Relaxed structures: P4/mmm MnIr(112) on P-4m2 HgCdTe2(100) [zincblende (110)]

3 cells of MnIr(112) on 2 of HgCdTe2(100), with [20-1] along [001]; the film is strained by +1.3% and −2.3% in the plane and +0.6% along its normal. The learned potential PET-MAD placed the film on the substrate, for up to three pairs of terminations. DFT then relaxed up to 6 Å on each side of the interface, with the rest of the substrate held and the rest of the film rigid, and the same atoms of each slab alone.

The interface (10 Cd, 10 Hg, 27 Ir, 27 Mn and 20 Te atoms), relaxed in r2SCAN+rVV10:
94
Lattice="0 6.5552 0 -9.2178 0 0 0 0 48" pbc="T T F"
Te -9.214 1.51 7.222
Te -4.606 1.51 7.222
Cd -6.91 2.846 8.043
Cd -2.301 2.846 8.043
Hg -9.215 0.12 9.646
Hg -4.606 0.12 9.646
Te -6.912 4.975 9.814
Te -2.304 4.975 9.814
Te -4.609 1.646 12.068
Te 0 1.646 12.068
Cd -6.913 3.278 12.068
Cd -2.304 3.278 12.068
Hg -4.609 0 14.372
Hg 0 0 14.372
Te -6.913 4.909 14.372
Te -2.304 4.909 14.372
Te -4.609 1.646 16.677
Te 0 1.646 16.677
Cd -6.913 3.278 16.677
Cd -2.304 3.278 16.677
Hg -4.609 0 18.981
Hg 0 0 18.981
Te -6.913 4.909 18.981
Te -2.304 4.909 18.981
Te -4.609 1.646 21.286
Te 0 1.646 21.286
Cd -6.913 3.278 21.286
Cd -2.304 3.278 21.286
Hg -4.609 0 23.59
Hg 0 0 23.59
Te -6.913 4.909 23.59
Te -2.304 4.909 23.59
Te -4.562 1.706 25.817
Te -9.186 1.62 25.929
Cd -6.906 3.277 25.884
Cd -2.23 3.301 25.9
Hg -4.908 0.845 28.451
Te -6.815 4.493 28.515
Te -2.058 4.766 28.456
Hg -0.4 0.76 28.562
Mn -7.365 0.479 30.095
Ir -8.966 4.847 30.076
Mn -4.355 4.825 30.086
Ir -2.795 0.447 30.154
Ir -5.888 2.671 30.202
Mn -1.319 2.708 30.16
Ir -5.143 0.429 31.432
Mn -0.538 0.412 31.423
Ir -8.229 2.608 31.427
Mn -3.624 2.555 31.442
Mn -6.723 4.781 31.473
Ir -2.07 4.792 31.519
Ir -7.509 0.346 32.779
Mn -2.905 0.337 32.789
Mn -5.985 2.521 32.808
Ir -1.361 2.524 32.784
Mn -9.042 4.71 32.759
Ir -4.456 4.695 32.766
Mn -5.26 0.261 34.067
Ir -0.642 0.27 34.097
Ir -3.722 2.446 34.111
Mn -8.335 2.453 34.074
Ir -6.801 4.642 34.11
Mn -2.195 4.63 34.087
Mn -7.614 0.196 35.418
Ir -3.006 0.196 35.418
Ir -6.078 2.381 35.418
Mn -1.469 2.381 35.418
Ir -9.151 4.566 35.418
Mn -4.542 4.566 35.418
Ir -5.364 0.12 36.741
Mn -0.755 0.12 36.741
Ir -8.436 2.305 36.741
Mn -3.827 2.305 36.741
Mn -6.9 4.49 36.741
Ir -2.291 4.49 36.741
Ir -7.721 0.044 38.064
Mn -3.113 0.044 38.064
Mn -6.185 2.229 38.064
Ir -1.576 2.229 38.064
Ir -4.649 4.414 38.064
Mn -0.04 4.414 38.064
Mn -8.543 2.153 39.388
Ir -3.934 2.153 39.388
Ir -7.007 4.338 39.388
Mn -2.398 4.338 39.388
Mn -5.471 6.523 39.388
Ir -0.862 6.523 39.388
Ir -6.292 2.076 40.711
Mn -1.683 2.076 40.711
Mn -4.756 4.261 40.711
Ir -0.147 4.261 40.711
Mn -7.829 6.447 40.711
Ir -3.22 6.447 40.711

The strained slab of P4/mmm MnIr(112) alone (27 Ir and 27 Mn atoms), relaxed in r2SCAN+rVV10:
54
Lattice="0 6.5552 0 -9.2178 0 0 0 0 24" pbc="T T F"
Mn -7.447 0.512 6.687
Mn -1.302 2.697 6.687
Mn -4.375 4.883 6.687
Ir -2.824 0.524 6.843
Ir -5.897 2.709 6.843
Ir -8.969 4.894 6.843
Ir -5.171 0.465 7.996
Mn -0.565 0.464 8.037
Mn -3.637 2.649 8.037
Ir -8.244 2.651 7.996
Mn -6.71 4.834 8.037
Ir -2.099 4.835 7.996
Ir -7.532 0.386 9.364
Mn -2.927 0.384 9.373
Mn -5.999 2.57 9.373
Ir -1.387 2.571 9.364
Mn -9.072 4.755 9.373
Ir -4.459 4.756 9.364
Mn -5.281 0.311 10.67
Ir -0.666 0.321 10.699
Mn -8.353 2.496 10.67
Ir -3.738 2.506 10.699
Ir -6.811 4.691 10.699
Mn -2.208 4.681 10.67
Mn -7.63 0.247 12
Ir -3.021 0.247 12
Ir -6.094 2.432 12
Mn -1.485 2.432 12
Ir -9.167 4.617 12
Mn -4.558 4.617 12
Ir -5.379 0.171 13.323
Mn -0.77 0.171 13.323
Ir -8.452 2.356 13.323
Mn -3.843 2.356 13.323
Mn -6.916 4.541 13.323
Ir -2.307 4.541 13.323
Ir -7.737 0.095 14.646
Mn -3.128 0.095 14.646
Mn -6.201 2.28 14.646
Ir -1.592 2.28 14.646
Ir -4.665 4.465 14.646
Mn -0.056 4.465 14.646
Mn -5.487 0.019 15.97
Ir -0.878 0.019 15.97
Mn -8.559 2.204 15.97
Ir -3.95 2.204 15.97
Ir -7.023 4.389 15.97
Mn -2.414 4.389 15.97
Ir -6.308 2.128 17.293
Mn -1.699 2.128 17.293
Mn -4.772 4.313 17.293
Ir -0.163 4.313 17.293
Mn -7.845 6.498 17.293
Ir -3.236 6.498 17.293

The interface (10 Cd, 10 Hg, 27 Ir, 27 Mn and 20 Te atoms), relaxed in r2SCAN+rVV10:
94
Lattice="0 6.5552 0 -9.2178 0 0 0 0 48" pbc="T T F"
Te -6.916 4.779 7.247
Te -2.307 4.779 7.247
Hg -4.61 6.106 8.045
Hg -0.001 6.106 8.045
Cd -6.911 3.359 9.687
Cd -2.302 3.359 9.687
Te -9.216 1.704 9.789
Te -4.607 1.704 9.789
Hg -4.609 0 12.069
Hg 0 0 12.069
Te -6.913 4.909 12.069
Te -2.304 4.909 12.069
Te -4.609 1.646 14.374
Te 0 1.646 14.374
Cd -6.913 3.278 14.374
Cd -2.304 3.278 14.374
Hg -4.609 0 16.678
Hg 0 0 16.678
Te -6.913 4.909 16.678
Te -2.304 4.909 16.678
Te -4.609 1.646 18.983
Te 0 1.646 18.983
Cd -6.913 3.278 18.983
Cd -2.304 3.278 18.983
Hg -4.609 0 21.287
Hg 0 0 21.287
Te -6.913 4.909 21.287
Te -2.304 4.909 21.287
Te -4.609 1.646 23.591
Te 0 1.646 23.591
Cd -6.913 3.278 23.591
Cd -2.304 3.278 23.591
Hg -9.109 6.511 25.84
Hg -4.555 0.011 25.865
Te -6.832 4.851 25.949
Te -2.241 4.915 25.858
Te -4.443 1.141 28.523
Te -8.942 1.393 28.457
Cd -7.323 3.839 28.502
Cd -2.582 3.963 28.459
Mn -2.005 1.431 30.09
Ir -6.624 1.474 30.051
Ir -0.442 3.611 30.125
Mn -5.037 3.65 30.103
Mn -8.19 5.861 30.144
Ir -3.542 5.832 30.177
Mn -7.407 3.581 31.406
Ir -2.802 3.595 31.402
Mn -1.282 5.718 31.413
Ir -5.886 5.772 31.397
Ir -8.942 1.399 31.5
Mn -4.38 1.397 31.46
Mn -6.697 1.32 32.74
Ir -2.112 1.306 32.748
Ir -5.164 3.51 32.769
Mn -0.562 3.502 32.767
Ir -8.237 5.689 32.768
Mn -3.644 5.685 32.79
Mn -9.069 1.241 34.072
Ir -4.457 1.253 34.095
Ir -7.517 3.437 34.08
Mn -2.914 3.425 34.055
Mn -5.991 5.621 34.056
Ir -1.379 5.613 34.091
Ir -6.807 1.177 35.402
Mn -2.198 1.177 35.402
Mn -5.271 3.362 35.402
Ir -0.662 3.362 35.402
Mn -8.343 5.547 35.402
Ir -3.734 5.547 35.402
Ir -9.165 1.101 36.725
Mn -4.556 1.101 36.725
Mn -7.629 3.286 36.725
Ir -3.02 3.286 36.725
Ir -6.092 5.471 36.725
Mn -1.483 5.471 36.725
Mn -6.914 1.025 38.048
Ir -2.305 1.025 38.048
Ir -5.378 3.21 38.048
Mn -0.769 3.21 38.048
Ir -8.45 5.395 38.048
Mn -3.841 5.395 38.048
Ir -4.663 0.949 39.371
Mn -0.054 0.949 39.371
Ir -7.736 3.134 39.371
Mn -3.127 3.134 39.371
Mn -6.199 5.319 39.371
Ir -1.591 5.319 39.371
Ir -7.021 0.872 40.694
Mn -2.412 0.872 40.694
Mn -5.485 3.057 40.694
Ir -0.876 3.057 40.694
Mn -8.557 5.242 40.694
Ir -3.949 5.242 40.694
